Relaxed structures: P4/nmm BiOCl(001) on I-42d CuInS2(110)

6 cells of BiOCl(001) on 2 of CuInS2(110), with [100] along [1-10]; the film is strained by −0.1% and −4.9% in the plane and +3.8% along its normal. The learned potential PET-MAD placed the film on the substrate, for up to three pairs of terminations. DFT then relaxed up to 6 Å on each side of the interface, with the rest of the substrate held and the rest of the film rigid, and the same atoms of each slab alone.

The interface (36 Bi, 36 Cl, 24 Cu, 24 In, 36 O and 48 S atoms), relaxed in r2SCAN+rVV10:
204
Lattice="4.4591 6.3681 0 -9.0945 6.3681 0 0 0 60.48" pbc="T T F"
S 1.046 3.769 7.88
S -1.272 10.137 7.88
S -1.075 0.843 8.004
S -3.393 7.211 8.004
In -5.427 5.997 8.612
In 1.35 5.997 8.612
Cu -0.854 2.984 8.68
Cu -3.172 9.352 8.68
Cu -4.719 3.312 9.862
Cu 2.058 3.312 9.862
S -2.435 3.916 9.949
S -4.753 10.284 9.949
In -9.027 6.399 10.029
In -2.251 6.399 10.029
S -6.765 7.344 10.169
S 0.012 7.344 10.169
S -5.639 4.064 11.854
S 1.138 4.064 11.854
In -1.183 3.179 11.963
Cu -5.688 6.367 11.963
Cu 1.089 6.367 11.963
In -3.501 9.547 11.963
S -3.504 7.072 12.089
S 3.273 7.072 12.089
S -6.908 7.072 13.8
S -0.131 7.072 13.8
Cu 0 0 13.913
In -4.547 3.184 13.913
In 2.229 3.184 13.913
Cu -2.318 6.368 13.913
S -2.231 4.072 14.026
S -4.549 10.441 14.026
S -1.072 0.888 15.744
S -3.39 7.256 15.744
Cu -1.159 3.184 15.857
In -5.706 6.368 15.857
In 1.071 6.368 15.857
Cu -3.477 9.552 15.857
S 1.028 3.888 15.969
S -1.29 10.256 15.969
S -2.36 3.888 17.687
S -4.678 10.256 17.687
In 0 0 17.8
Cu -4.547 3.184 17.8
Cu 2.23 3.184 17.8
In -2.318 6.368 17.8
S -6.778 7.256 17.913
S -0.001 7.257 17.913
S -5.619 4.072 19.631
S 1.157 4.073 19.631
In -1.159 3.184 19.744
Cu -5.706 6.368 19.744
Cu 1.071 6.368 19.744
In -3.477 9.552 19.744
S -3.519 7.072 19.856
S 3.257 7.072 19.856
S -6.908 7.072 21.574
S -0.131 7.072 21.574
Cu 0 0 21.687
In -4.547 3.184 21.687
In 2.23 3.184 21.687
Cu -2.318 6.368 21.687
S -2.231 4.072 21.8
S -4.549 10.441 21.8
S -1.072 0.888 23.518
S -3.39 7.256 23.518
Cu -1.159 3.184 23.631
In -5.706 6.368 23.631
In 1.071 6.368 23.631
Cu -3.477 9.552 23.631
S 1.028 3.888 23.743
S -1.29 10.256 23.743
S -4.715 10.281 25.428
S -2.321 3.857 25.477
In -2.296 6.335 25.542
Cu -0.043 9.517 25.541
Cu 2.186 3.234 25.638
In 4.417 6.389 25.598
S 0.018 7.226 25.72
S -6.824 7.293 25.668
S -5.609 4.146 27.293
In -3.411 9.561 27.41
S 1.17 4.121 27.514
S -3.619 7.099 27.5
In -1.138 3.206 27.581
Cu -5.841 6.433 27.562
Cu 0.955 6.442 27.73
S 3.199 7.086 27.678
Cu -8.754 6.164 28.912
Cu -2.11 6.266 28.881
In -6.544 9.174 29.097
In 0.007 9.381 29.122
S -2.337 4.149 29.538
S -4.441 10.361 29.503
S -6.77 6.856 29.574
S -0.206 7.064 29.583
Cl -1.269 10.354 31.85
Cl -3.541 7.204 31.986
Cl -6.663 9.408 32.039
Cl -4.44 12.554 32.134
Cl -0.48 5.041 32.162
Cl 1.763 8.252 32.15
Bi -3.13 4.558 33.424
Bi -6.189 6.685 33.395
Bi -0.914 7.719 33.412
Bi -3.961 9.871 33.41
Bi -0.146 2.442 33.491
Bi 2.099 5.64 33.489
O -5.076 8.279 34.638
O -2.821 11.444 34.639
O -4.679 5.623 34.709
O -2.046 6.155 34.685
O -2.439 8.809 34.708
O 0.179 9.344 34.67
O -1.656 3.504 34.789
O 1.007 4.017 34.757
O 0.574 6.697 34.788
O 3.222 7.214 34.759
O -7.677 7.733 34.758
O -5.457 10.911 34.761
Bi -0.527 5.094 36.035
Bi -3.561 7.217 35.969
Bi 1.687 8.284 36.041
Bi -6.573 9.324 36.024
Bi -1.324 10.396 35.979
Bi -4.336 12.508 36.012
Cl -0.124 2.438 37.393
Cl -3.156 4.56 37.393
Cl 2.105 5.622 37.393
Cl -6.187 6.683 37.393
Cl -0.926 7.745 37.393
Cl -3.958 9.867 37.393
Cl -0.526 5.09 39.669
Cl -3.558 7.213 39.669
Cl 1.703 8.274 39.669
Cl -6.589 9.336 39.669
Cl -1.328 10.397 39.669
Cl -4.36 12.52 39.669
Bi -0.128 2.438 41.051
Bi -3.159 4.56 41.051
Bi 2.102 5.622 41.051
Bi -6.191 6.683 41.051
Bi -0.93 7.744 41.051
Bi -3.961 9.867 41.051
O 0.988 4.027 42.318
O -2.044 6.15 42.318
O 3.217 7.211 42.318
O -5.075 8.273 42.318
O 0.186 9.334 42.318
O -2.846 11.457 42.318
O -1.643 3.498 42.374
O -4.674 5.62 42.374
O 0.587 6.682 42.374
O -7.706 7.743 42.374
O -2.445 8.805 42.374
O -5.476 10.927 42.374
Bi -0.525 5.091 43.641
Bi -3.556 7.214 43.641
Bi 1.705 8.275 43.641
Bi -6.588 9.337 43.641
Bi -1.327 10.398 43.641
Bi -4.358 12.521 43.641
Cl -0.124 2.438 45.023
Cl -3.156 4.56 45.023
Cl 2.105 5.622 45.023
Cl -6.187 6.683 45.023
Cl -0.926 7.745 45.023
Cl -3.958 9.867 45.023
Cl -0.526 5.09 47.299
Cl -3.558 7.213 47.299
Cl 1.703 8.274 47.299
Cl -6.589 9.336 47.299
Cl -1.328 10.397 47.299
Cl -4.36 12.52 47.299
Bi -0.13 2.442 48.684
Bi -3.161 4.565 48.684
Bi 2.1 5.626 48.684
Bi -6.193 6.687 48.684
Bi -0.932 7.749 48.684
Bi -3.963 9.871 48.684
O 0.986 4.031 49.941
O -2.046 6.154 49.941
O 3.215 7.215 49.941
O -5.077 8.276 49.941
O 0.184 9.338 49.941
O -2.848 11.46 49.941
O -1.644 3.501 50.003
O -4.676 5.624 50.003
O 0.585 6.685 50.003
O -7.707 7.747 50.003
O -2.446 8.808 50.003
O -5.478 10.931 50.003
Bi -0.53 5.092 51.261
Bi -3.561 7.215 51.261
Bi 1.7 8.276 51.261
Bi -6.593 9.338 51.261
Bi -1.332 10.399 51.261
Bi -4.363 12.522 51.261
Cl -0.128 2.441 52.684
Cl -3.159 4.563 52.684
Cl 2.102 5.625 52.684
Cl -6.191 6.686 52.684
Cl -0.93 7.747 52.684
Cl -3.961 9.87 52.684

The strained slab of P4/nmm BiOCl(001) alone (36 Bi, 36 Cl and 36 O atoms), relaxed in r2SCAN+rVV10:
108
Lattice="4.4591 6.3681 0 -9.0945 6.3681 0 0 0 34.56" pbc="T T F"
Cl -0.533 5.111 6.943
Cl -3.564 7.236 6.941
Cl 1.698 8.297 6.942
Cl -6.596 9.357 6.942
Cl -1.333 10.419 6.942
Cl -4.366 12.539 6.94
Bi -0.132 2.455 8.363
Bi -3.163 4.58 8.365
Bi 2.097 5.64 8.363
Bi -6.196 6.702 8.364
Bi -0.934 7.765 8.364
Bi -3.967 9.885 8.364
O 0.983 4.049 9.623
O -2.048 6.173 9.625
O 3.212 7.234 9.625
O -5.081 8.295 9.624
O 0.181 9.356 9.624
O -2.852 11.478 9.625
O -1.647 3.517 9.684
O -4.68 5.641 9.684
O 0.582 6.703 9.684
O -7.711 7.763 9.686
O -2.451 8.826 9.684
O -5.483 10.947 9.684
Bi -0.534 5.113 10.941
Bi -3.566 7.236 10.941
Bi 1.696 8.298 10.941
Bi -6.598 9.357 10.941
Bi -1.336 10.42 10.942
Bi -4.369 12.542 10.942
Cl -0.13 2.454 12.329
Cl -3.161 4.576 12.329
Cl 2.1 5.638 12.329
Cl -6.193 6.699 12.329
Cl -0.932 7.761 12.329
Cl -3.963 9.883 12.329
Cl -0.532 5.106 14.605
Cl -3.564 7.229 14.605
Cl 1.697 8.29 14.605
Cl -6.595 9.352 14.605
Cl -1.334 10.413 14.605
Cl -4.366 12.536 14.605
Bi -0.133 2.454 15.987
Bi -3.165 4.576 15.987
Bi 2.096 5.638 15.987
Bi -6.196 6.699 15.987
Bi -0.935 7.76 15.987
Bi -3.967 9.883 15.987
O -1.648 3.514 17.309
O 0.982 4.043 17.254
O -4.68 5.636 17.309
O -2.049 6.166 17.254
O 0.581 6.698 17.309
O 3.212 7.227 17.254
O -7.711 7.759 17.309
O -5.081 8.289 17.254
O -2.45 8.82 17.309
O 0.18 9.35 17.254
O -5.482 10.943 17.309
O -2.851 11.473 17.254
Bi -0.531 5.107 18.577
Bi -3.562 7.23 18.577
Bi 1.699 8.291 18.577
Bi -6.594 9.353 18.577
Bi -1.333 10.414 18.577
Bi -4.364 12.537 18.577
Cl -0.13 2.454 19.959
Cl -3.161 4.576 19.959
Cl 2.1 5.638 19.959
Cl -6.193 6.699 19.959
Cl -0.932 7.761 19.959
Cl -3.963 9.883 19.959
Cl -0.532 5.106 22.235
Cl -3.564 7.229 22.235
Cl 1.697 8.29 22.235
Cl -6.595 9.352 22.235
Cl -1.334 10.413 22.235
Cl -4.366 12.536 22.235
Bi -0.135 2.458 23.62
Bi -3.167 4.581 23.62
Bi 2.094 5.642 23.62
Bi -6.198 6.703 23.62
Bi -0.937 7.765 23.62
Bi -3.969 9.887 23.62
O -1.65 3.517 24.939
O 0.98 4.047 24.877
O -4.681 5.64 24.939
O -2.051 6.17 24.877
O 0.58 6.701 24.939
O 3.21 7.231 24.877
O -7.713 7.763 24.939
O -5.083 8.292 24.877
O -2.452 8.824 24.939
O 0.178 9.354 24.877
O -5.483 10.947 24.939
O -2.853 11.476 24.877
Bi -0.535 5.108 26.197
Bi -3.567 7.231 26.197
Bi 1.694 8.292 26.197
Bi -6.598 9.354 26.197
Bi -1.337 10.415 26.197
Bi -4.369 12.538 26.197
Cl -0.133 2.457 27.62
Cl -3.165 4.579 27.62
Cl 2.096 5.641 27.62
Cl -6.196 6.702 27.62
Cl -0.935 7.763 27.62
Cl -3.967 9.886 27.62
